Relaxed structures: V3Cr5

One point defect at a time was put into V3Cr5: Cr vacancy (site 1 of 3); Cr vacancy (site 3 of 3); V-on-Cr antisite (site 3 of 3). The perfect cell has 32 atoms. Its lattice was held, and the atoms relaxed.

A neutral Cr vacancy (site 1 of 3) in V3Cr5 (Cmmm), 32-atom cell, relaxed in r2SCAN:
{"group": "Fmmm", "cell": {"a": 8.138, "b": 11.521, "c": 16.269}, "sites": [["Cr", "4b", 0, 0, 0.5], ["Cr", "8c", 0, 0.25, 0.25], ["Cr", "16k", 0.25, 0.1268, 0.25], ["Cr", "16m", 0, 0.1239, 0.1237], ["Cr", "16m", 0, 0.1251, 0.3758], ["Cr", "16o", 0.2471, 0.1229, 0], ["V", "8h", 0, 0.2493, 0], ["V", "8i", 0, 0, 0.2496], ["V", "16j", 0.25, 0.25, 0.124], ["V", "16n", 0.2497, 0, 0.1248]]}

A neutral Cr vacancy (site 1 of 3) in V3Cr5 (Cmmm), 32-atom cell, relaxed in PBEsol:
{"group": "Fmmm", "cell": {"a": 8.087, "b": 11.452, "c": 16.179}, "sites": [["Cr", "4b", 0, 0, 0.5], ["Cr", "8c", 0, 0.25, 0.25], ["Cr", "16k", 0.25, 0.1264, 0.25], ["Cr", "16m", 0, 0.124, 0.1239], ["Cr", "16m", 0, 0.125, 0.3756], ["Cr", "16o", 0.2475, 0.1233, 0], ["V", "8h", 0, 0.2497, 0], ["V", "8i", 0, 0, 0.2495], ["V", "16j", 0.25, 0.25, 0.1243], ["V", "16n", 0.2496, 0, 0.1247]]}

A neutral Cr vacancy (site 3 of 3) in V3Cr5 (Cmmm), 32-atom cell, relaxed in r2SCAN:
{"group": "Fmm2", "cell": {"a": 8.138, "b": 16.269, "c": 11.521}, "sites": [["Cr", "4a", 0, 0, 0.1209], ["Cr", "4a", 0, 0, 0.6232], ["Cr", "4a", 0, 0, 0.8759], ["Cr", "8b", 0.25, 0.25, 0.2492], ["Cr", "8c", 0, 0.249, 0.3728], ["Cr", "8c", 0, 0.2494, 0.6262], ["Cr", "8d", 0.2495, 0, 0.5011], ["Cr", "16e", 0.2482, 0.1254, 0.8755], ["Cr", "16e", 0.2496, 0.1239, 0.1254], ["V", "8b", 0.25, 0.25, 0.4999], ["V", "8c", 0, 0.1203, 0.4962], ["V", "8c", 0, 0.1235, 0.2516], ["V", "8c", 0, 0.1235, 0.7483], ["V", "8c", 0, 0.1252, 0.9999], ["V", "8d", 0.241, 0, 0.2547]]}

A neutral Cr vacancy (site 3 of 3) in V3Cr5 (Cmmm), 32-atom cell, relaxed in PBEsol:
{"group": "Fmm2", "cell": {"a": 8.087, "b": 16.179, "c": 11.452}, "sites": [["Cr", "4a", 0, 0, 0.1208], ["Cr", "4a", 0, 0, 0.6239], ["Cr", "4a", 0, 0, 0.8757], ["Cr", "8b", 0.25, 0.25, 0.2493], ["Cr", "8c", 0, 0.2488, 0.3731], ["Cr", "8c", 0, 0.2494, 0.6259], ["Cr", "8d", 0.2497, 0, 0.5011], ["Cr", "16e", 0.2483, 0.1255, 0.8754], ["Cr", "16e", 0.2495, 0.1239, 0.1254], ["V", "8b", 0.25, 0.25, 0.5], ["V", "8c", 0, 0.1201, 0.4963], ["V", "8c", 0, 0.1238, 0.2514], ["V", "8c", 0, 0.1238, 0.7485], ["V", "8c", 0, 0.1251, 0.9999], ["V", "8d", 0.241, 0, 0.2547]]}

A neutral V-on-Cr antisite (site 3 of 3) in V3Cr5 (Cmmm), 32-atom cell, relaxed in r2SCAN:
{"group": "Fmm2", "cell": {"a": 8.138, "b": 16.269, "c": 11.521}, "sites": [["Cr", "4a", 0, 0, 0.123], ["Cr", "4a", 0, 0, 0.6237], ["Cr", "4a", 0, 0, 0.8764], ["Cr", "8b", 0.25, 0.25, 0.2501], ["Cr", "8c", 0, 0.2498, 0.8735], ["Cr", "8c", 0, 0.25, 0.1266], ["Cr", "8d", 0.2479, 0, 0.0006], ["Cr", "16e", 0.2496, 0.125, 0.375], ["Cr", "16e", 0.25, 0.1252, 0.125], ["V", "4a", 0, 0, 0.377], ["V", "8b", 0.25, 0.25, 0.0001], ["V", "8c", 0, 0.1253, 0.9997], ["V", "8c", 0, 0.1255, 0.7504], ["V", "8c", 0, 0.1263, 0.2487], ["V", "8c", 0, 0.1263, 0.5012], ["V", "8d", 0.2475, 0, 0.7491]]}

A neutral V-on-Cr antisite (site 3 of 3) in V3Cr5 (Cmmm), 32-atom cell, relaxed in PBEsol:
{"group": "Fmm2", "cell": {"a": 8.087, "b": 16.179, "c": 11.452}, "sites": [["Cr", "4a", 0, 0, 0.1232], ["Cr", "4a", 0, 0, 0.6241], ["Cr", "4a", 0, 0, 0.8762], ["Cr", "8b", 0.25, 0.25, 0.25], ["Cr", "8c", 0, 0.2498, 0.8738], ["Cr", "8c", 0, 0.25, 0.1263], ["Cr", "8d", 0.2482, 0, 0.0005], ["Cr", "16e", 0.2499, 0.1251, 0.375], ["Cr", "16e", 0.25, 0.1252, 0.125], ["V", "4a", 0, 0, 0.3767], ["V", "8b", 0.25, 0.25, 0.0001], ["V", "8c", 0, 0.1251, 0.9998], ["V", "8c", 0, 0.1256, 0.7504], ["V", "8c", 0, 0.126, 0.5011], ["V", "8c", 0, 0.1263, 0.2489], ["V", "8d", 0.2479, 0, 0.7492]]}
